Relaxed structures from a DFT study of an adlayer of iPr-amd on Si-terminated NiSi2(111)

They can include metastable forms and reference structures, such as a clean host or a free molecule. Learned potentials proposed many of the starting structures, and made any amorphous part.

A slab (C32H68N8Ni48Si96), relaxed in rev-vdW-DF2 with the first 72 atoms held:
252
Lattice="13.3188 0 0 -6.6594 11.5344 0 0 0 30" pbc="T T F"
Si 2.22 0 6
Si 8.879 0 6
Si -1.11 1.922 6
Si 5.549 1.922 6
Si 2.22 3.845 6
Si 8.879 3.845 6
Si -1.11 5.767 6
Si 5.55 5.767 6
Si -4.44 7.69 6
Si 2.22 7.69 6
Si -1.11 9.612 6
Si 5.55 9.612 6
Ni 4.44 0 6.785
Ni 11.099 0 6.785
Ni 1.11 1.922 6.785
Ni 7.769 1.922 6.785
Ni -2.22 3.845 6.785
Ni 4.44 3.845 6.785
Ni 1.11 5.767 6.785
Ni 7.769 5.767 6.785
Ni -2.22 7.69 6.785
Ni 4.44 7.69 6.785
Ni -5.549 9.612 6.785
Ni 1.11 9.612 6.785
Si 0 0 7.57
Si 6.659 0 7.57
Si 3.33 1.922 7.57
Si 9.989 1.922 7.57
Si 0 3.845 7.57
Si 6.659 3.845 7.57
Si -3.33 5.767 7.57
Si 3.33 5.767 7.57
Si 0 7.69 7.57
Si 6.659 7.69 7.57
Si -3.33 9.612 7.57
Si 3.33 9.612 7.57
Si 4.44 0 9.139
Si 11.099 0 9.139
Si 1.11 1.922 9.139
Si 7.769 1.922 9.139
Si -2.22 3.845 9.139
Si 4.44 3.845 9.139
Si 1.11 5.767 9.139
Si 7.769 5.767 9.139
Si -2.22 7.69 9.139
Si 4.44 7.69 9.139
Si -5.549 9.612 9.139
Si 1.11 9.612 9.139
Ni 0 0 9.924
Ni 6.659 0 9.924
Ni 3.33 1.922 9.924
Ni 9.989 1.922 9.924
Ni 0 3.845 9.924
Ni 6.659 3.845 9.924
Ni -3.33 5.767 9.924
Ni 3.33 5.767 9.924
Ni 0 7.69 9.924
Ni 6.659 7.69 9.924
Ni -3.33 9.612 9.924
Ni 3.33 9.612 9.924
Si 2.22 0 10.709
Si 8.879 0 10.709
Si -1.11 1.922 10.709
Si 5.549 1.922 10.709
Si 2.22 3.845 10.709
Si 8.879 3.845 10.709
Si -1.11 5.767 10.709
Si 5.55 5.767 10.709
Si -4.44 7.69 10.709
Si 2.22 7.69 10.709
Si -1.11 9.612 10.709
Si 5.55 9.612 10.709
Si 0.014 0.018 12.294
Si 6.663 0.013 12.281
Si 3.336 1.935 12.283
Si 10.001 1.94 12.279
Si 0.009 3.861 12.281
Si 6.668 3.859 12.281
Si -3.315 5.785 12.294
Si 3.333 5.78 12.281
Si 0.007 7.702 12.283
Si 6.671 7.708 12.279
Si -3.321 9.628 12.281
Si 3.338 9.626 12.281
Ni 8.884 0.016 13.038
Ni 5.554 1.934 13.047
Ni 5.555 5.783 13.038
Ni 2.224 7.701 13.047
Ni 2.238 0.011 13.067
Ni -1.102 1.946 13.063
Ni 2.223 3.854 13.054
Ni 8.889 3.854 13.052
Ni -1.091 5.778 13.067
Ni -4.432 7.713 13.062
Ni -1.107 9.621 13.054
Ni 5.559 9.622 13.051
Si 11.102 0.015 13.834
Si 4.442 3.856 13.846
Si 7.772 5.782 13.833
Si 1.112 9.623 13.845
Si 4.457 0.004 13.891
Si 1.117 1.926 13.875
Si 7.768 1.929 13.861
Si -2.216 3.862 13.889
Si 1.128 5.771 13.891
Si -2.213 7.694 13.875
Si 4.439 7.696 13.861
Si -5.545 9.629 13.889
Si 8.865 0.028 15.436
Si 5.535 5.795 15.436
Si 2.248 0.007 15.475
Si 5.559 1.926 15.452
Si -1.095 1.952 15.477
Si 2.235 3.859 15.462
Si 8.885 3.878 15.454
Si -1.082 5.774 15.475
Si -4.424 7.719 15.477
Si 2.23 7.693 15.451
Si -1.094 9.626 15.462
Si 5.556 9.646 15.454
Ni 11.1 0.037 16.11
Ni 4.443 3.873 16.125
Ni 7.77 5.804 16.11
Ni 1.113 9.639 16.124
Ni 4.494 -0.001 16.198
Ni 1.121 1.914 16.166
Ni 7.757 1.929 16.163
Ni -2.22 3.894 16.201
Ni 1.165 5.766 16.198
Ni -2.208 7.681 16.165
Ni 4.428 7.696 16.162
Ni -5.549 9.661 16.2
Si 9.968 1.966 16.841
Si 6.653 3.896 16.815
Si 0.032 7.693 16.848
Si 6.639 7.733 16.84
Si 3.323 9.664 16.814
Si 3.361 1.927 16.85
Si 0.029 3.838 16.905
Si -3.3 9.605 16.904
Si 6.731 0.011 17.205
Si 13.262 0.02 17.157
Si 3.402 5.781 17.205
Si 9.932 5.788 17.157
H 2.209 0.256 18.505
H 11.239 1.078 18.54
H 2.62 3.708 18.479
H -1.121 6.029 18.506
H 7.906 6.842 18.543
H -0.699 9.464 18.473
H 7.051 2.321 18.777
H 3.735 8.095 18.775
N 13.016 0.127 18.937
N 9.686 5.896 18.937
N 3.471 5.518 18.993
N 0.139 11.278 18.992
H 5.03 3.31 19.139
H 1.711 9.08 19.139
H 7.239 4.624 19.253
H 3.901 10.402 19.259
C 11.73 0.676 19.447
C 3.039 4.146 19.406
H -0.836 4.53 19.426
C 8.397 6.438 19.449
C -0.286 9.903 19.402
H -4.171 10.288 19.421
C -1.252 5.544 19.481
H 5.313 7.952 19.55
C -4.582 11.304 19.48
H 8.625 2.186 19.56
C 7.544 2.011 19.703
C 4.232 7.783 19.698
H 3.866 2.203 19.9
C 4.199 3.254 19.854
C -2.69 5.522 19.911
H 0.552 7.963 19.893
C 0.878 9.016 19.851
C -6.02 11.289 19.911
C 7.245 0.579 20.03
H -0.617 2.537 19.975
C 7.449 5.394 20.013
C 3.927 6.353 20.027
H -3.955 8.3 19.989
C 4.117 11.173 20.017
H 2.679 0.331 20.209
H 1.185 4.942 20.212
H -0.654 6.11 20.21
H -2.147 10.685 20.203
H 9.821 0.113 20.285
H 1.361 3.171 20.34
H 6.49 5.862 20.281
H -1.961 8.914 20.325
C 11.923 1.873 20.375
H 10.981 2.445 20.426
C 1.894 4.132 20.421
C 8.584 7.632 20.382
H 7.642 8.201 20.434
C -1.435 9.878 20.412
H 7.205 2.663 20.515
H 3.901 8.438 20.511
H 4.555 3.562 20.844
H 1.23 9.324 20.843
H 7.881 4.913 20.898
H 4.548 10.692 20.903
N 10.239 5.263 21.108
N 6.91 11.034 21.109
N 7.361 0.087 21.214
N 4.044 5.863 21.212
H 12.207 1.566 21.389
H 2.264 4.25 21.445
H 8.867 7.321 21.396
H -1.069 9.994 21.439
H -1.177 4.538 21.766
H -4.508 10.305 21.766
H 8.423 1.766 22.009
H 5.123 7.534 21.999
H 2.057 1.27 22.145
C -2.105 5 22.162
H -1.281 7.036 22.152
C -5.433 10.772 22.162
C 7.786 0.918 22.333
C 4.48 6.693 22.328
H 5.955 2.121 22.365
H 2.659 7.912 22.362
H 10.321 3.079 22.671
H 6.989 8.854 22.679
H 6.186 5.412 22.777
H 2.842 11.184 22.783
C 1.605 0.556 22.85
C -1.731 6.318 22.855
C 6.549 1.487 23.041
C 3.25 7.275 23.037
C 10.593 4.024 23.162
C 7.263 9.8 23.166
C 8.614 0.056 23.289
H 0.706 1.027 23.276
C 5.303 5.827 23.284
H -2.633 6.785 23.28
H 5.904 0.663 23.384
H 2.599 6.457 23.387
H 9.678 4.46 23.594
H 6.349 10.239 23.597
H 2.324 0.378 23.665
H 4.695 4.987 23.654
H -1.014 6.14 23.67
H 1.352 10.744 23.654
H 6.841 2.09 23.913
H 3.55 7.879 23.907
H -2.023 3.8 23.979
H -5.352 9.577 23.983
H 5.647 6.42 24.146
H 8.95 0.648 24.154

A slab (C32H68N8Ni48Si96), relaxed in rev-vdW-DF2 with the first 72 atoms held:
252
Lattice="13.3188 0 0 -6.6594 11.5344 0 0 0 30" pbc="T T F"
Si 2.22 0 6
Si 8.879 0 6
Si -1.11 1.922 6
Si 5.549 1.922 6
Si 2.22 3.845 6
Si 8.879 3.845 6
Si -1.11 5.767 6
Si 5.55 5.767 6
Si -4.44 7.69 6
Si 2.22 7.69 6
Si -1.11 9.612 6
Si 5.55 9.612 6
Ni 4.44 0 6.785
Ni 11.099 0 6.785
Ni 1.11 1.922 6.785
Ni 7.769 1.922 6.785
Ni -2.22 3.845 6.785
Ni 4.44 3.845 6.785
Ni 1.11 5.767 6.785
Ni 7.769 5.767 6.785
Ni -2.22 7.69 6.785
Ni 4.44 7.69 6.785
Ni -5.549 9.612 6.785
Ni 1.11 9.612 6.785
Si 0 0 7.57
Si 6.659 0 7.57
Si 3.33 1.922 7.57
Si 9.989 1.922 7.57
Si 0 3.845 7.57
Si 6.659 3.845 7.57
Si -3.33 5.767 7.57
Si 3.33 5.767 7.57
Si 0 7.69 7.57
Si 6.659 7.69 7.57
Si -3.33 9.612 7.57
Si 3.33 9.612 7.57
Si 4.44 0 9.139
Si 11.099 0 9.139
Si 1.11 1.922 9.139
Si 7.769 1.922 9.139
Si -2.22 3.845 9.139
Si 4.44 3.845 9.139
Si 1.11 5.767 9.139
Si 7.769 5.767 9.139
Si -2.22 7.69 9.139
Si 4.44 7.69 9.139
Si -5.549 9.612 9.139
Si 1.11 9.612 9.139
Ni 0 0 9.924
Ni 6.659 0 9.924
Ni 3.33 1.922 9.924
Ni 9.989 1.922 9.924
Ni 0 3.845 9.924
Ni 6.659 3.845 9.924
Ni -3.33 5.767 9.924
Ni 3.33 5.767 9.924
Ni 0 7.69 9.924
Ni 6.659 7.69 9.924
Ni -3.33 9.612 9.924
Ni 3.33 9.612 9.924
Si 2.22 0 10.709
Si 8.879 0 10.709
Si -1.11 1.922 10.709
Si 5.549 1.922 10.709
Si 2.22 3.845 10.709
Si 8.879 3.845 10.709
Si -1.11 5.767 10.709
Si 5.55 5.767 10.709
Si -4.44 7.69 10.709
Si 2.22 7.69 10.709
Si -1.11 9.612 10.709
Si 5.55 9.612 10.709
Si 0.015 0.018 12.294
Si 6.663 0.013 12.281
Si 3.337 1.935 12.283
Si 10.001 1.941 12.279
Si 0.009 3.861 12.281
Si 6.668 3.859 12.281
Si -3.315 5.785 12.294
Si 3.333 5.781 12.282
Si 0.007 7.702 12.283
Si 6.671 7.708 12.279
Si -3.32 9.628 12.281
Si 3.338 9.626 12.281
Ni 8.885 0.017 13.038
Ni 5.554 1.934 13.047
Ni 5.555 5.784 13.038
Ni 2.225 7.702 13.048
Ni 2.239 0.011 13.067
Ni -1.102 1.946 13.062
Ni 2.223 3.855 13.054
Ni 8.889 3.855 13.051
Ni -1.091 5.779 13.067
Ni -4.431 7.713 13.063
Ni -1.107 9.622 13.054
Ni 5.559 9.622 13.052
Si 11.102 0.015 13.833
Si 4.442 3.857 13.845
Si 7.772 5.782 13.834
Si 1.113 9.624 13.846
Si 4.458 0.004 13.891
Si 1.117 1.927 13.875
Si 7.769 1.929 13.86
Si -2.215 3.862 13.889
Si 1.128 5.772 13.892
Si -2.213 7.694 13.876
Si 4.439 7.696 13.861
Si -5.545 9.629 13.889
Si 8.865 0.029 15.436
Si 5.536 5.796 15.436
Si 2.249 0.008 15.475
Si 5.56 1.927 15.451
Si -1.094 1.953 15.477
Si 2.236 3.86 15.462
Si 8.886 3.88 15.454
Si -1.081 5.776 15.476
Si -4.424 7.721 15.478
Si 2.229 7.695 15.452
Si -1.094 9.626 15.462
Si 5.556 9.646 15.454
Ni 11.101 0.037 16.11
Ni 4.444 3.873 16.124
Ni 7.771 5.805 16.111
Ni 1.113 9.641 16.126
Ni 4.495 0 16.198
Ni 1.122 1.915 16.165
Ni 7.758 1.93 16.161
Ni -2.219 3.895 16.201
Ni 1.165 5.767 16.199
Ni -2.208 7.682 16.167
Ni 4.427 7.697 16.163
Ni -5.549 9.662 16.201
Si 3.362 1.927 16.848
Si 9.97 1.967 16.839
Si 6.653 3.897 16.814
Si 6.638 7.734 16.841
Si 3.324 9.665 16.815
Si 0.03 3.839 16.905
Si 0.031 7.695 16.852
Si -3.3 9.607 16.905
Si 6.733 0.016 17.206
Si 13.263 0.022 17.157
Si 3.403 5.779 17.206
Si 9.933 5.788 17.158
H 2.21 0.26 18.502
H 11.239 1.08 18.545
H 2.64 3.695 18.474
H -1.12 6.024 18.507
H 7.91 6.847 18.54
H -0.715 9.484 18.483
H 7.076 2.334 18.776
H 3.715 8.089 18.774
N 13.019 0.132 18.937
N 9.686 5.896 18.938
N 3.471 5.511 18.993
N 0.144 11.29 18.994
H 5.051 3.318 19.141
H 1.695 9.077 19.139
H 3.911 10.396 19.249
H 7.229 4.639 19.263
C 11.73 0.674 19.45
C 3.051 4.136 19.403
H -0.844 4.52 19.422
C 8.4 6.446 19.447
C -0.293 9.921 19.408
H -4.16 10.301 19.43
H 8.658 2.18 19.54
C -1.253 5.537 19.481
C -4.579 11.315 19.48
H 5.287 7.965 19.564
C 7.577 2.018 19.696
C 4.206 7.783 19.702
H 3.895 2.199 19.897
C 4.218 3.253 19.854
C -2.691 5.524 19.913
H 0.527 7.975 19.902
C 0.864 9.024 19.856
C -6.016 11.293 19.91
C 7.265 0.59 20.027
H -0.62 2.534 19.997
C 7.446 5.411 20.019
C 3.915 6.35 20.03
H -3.944 8.308 19.972
C 4.123 11.163 20.012
H 2.678 0.352 20.205
H 1.185 4.91 20.2
H -0.649 6.097 20.21
H -2.141 10.726 20.219
H 9.825 0.095 20.285
H 1.38 3.141 20.328
H 6.491 5.887 20.286
H -1.974 8.954 20.345
C 11.917 1.866 20.386
H 10.975 2.436 20.436
C 1.901 4.108 20.412
C 8.594 7.645 20.372
H 7.654 8.218 20.423
C -1.436 9.912 20.426
H 7.256 2.675 20.512
H 3.859 8.434 20.512
H 4.569 3.564 20.845
H 1.223 9.332 20.845
H 7.876 4.931 20.906
H 4.558 10.677 20.894
N 10.239 5.272 21.112
N 6.914 11.033 21.108
N 7.381 0.1 21.212
N 4.032 5.86 21.215
H 12.196 1.552 21.4
H 2.265 4.23 21.439
H 8.879 7.34 21.387
H -1.063 10.028 21.449
H -1.179 4.544 21.771
H -4.501 10.309 21.764
H 8.473 1.764 21.995
H 5.084 7.546 22.008
H -1.275 7.045 22.146
H 2.056 1.272 22.15
C -2.104 5.011 22.166
C -5.428 10.771 22.161
C 7.824 0.928 22.326
C 4.453 6.695 22.333
H 6.014 2.163 22.36
H 2.614 7.886 22.363
H 10.318 3.094 22.685
H 6.996 8.85 22.672
H 6.176 5.437 22.785
H 2.86 11.168 22.776
C 1.605 0.555 22.853
C -1.727 6.331 22.852
C 6.6 1.522 23.036
C 3.212 7.257 23.04
C 10.591 4.041 23.171
C 7.27 9.796 23.162
C 8.641 0.058 23.284
H 0.704 1.022 23.279
C 5.285 5.839 23.291
H -2.627 6.803 23.276
H 5.942 0.711 23.387
H 2.572 6.429 23.385
H 9.677 4.48 23.6
H 6.356 10.231 23.594
H 2.324 0.376 23.668
H 4.688 4.99 23.657
H -1.009 6.154 23.667
H 1.366 10.758 23.656
H 6.906 2.124 23.904
H 3.5 7.864 23.911
H -2.025 3.82 23.988
H -5.345 9.571 23.977
H 8.991 0.649 24.144
H 5.617 6.435 24.154
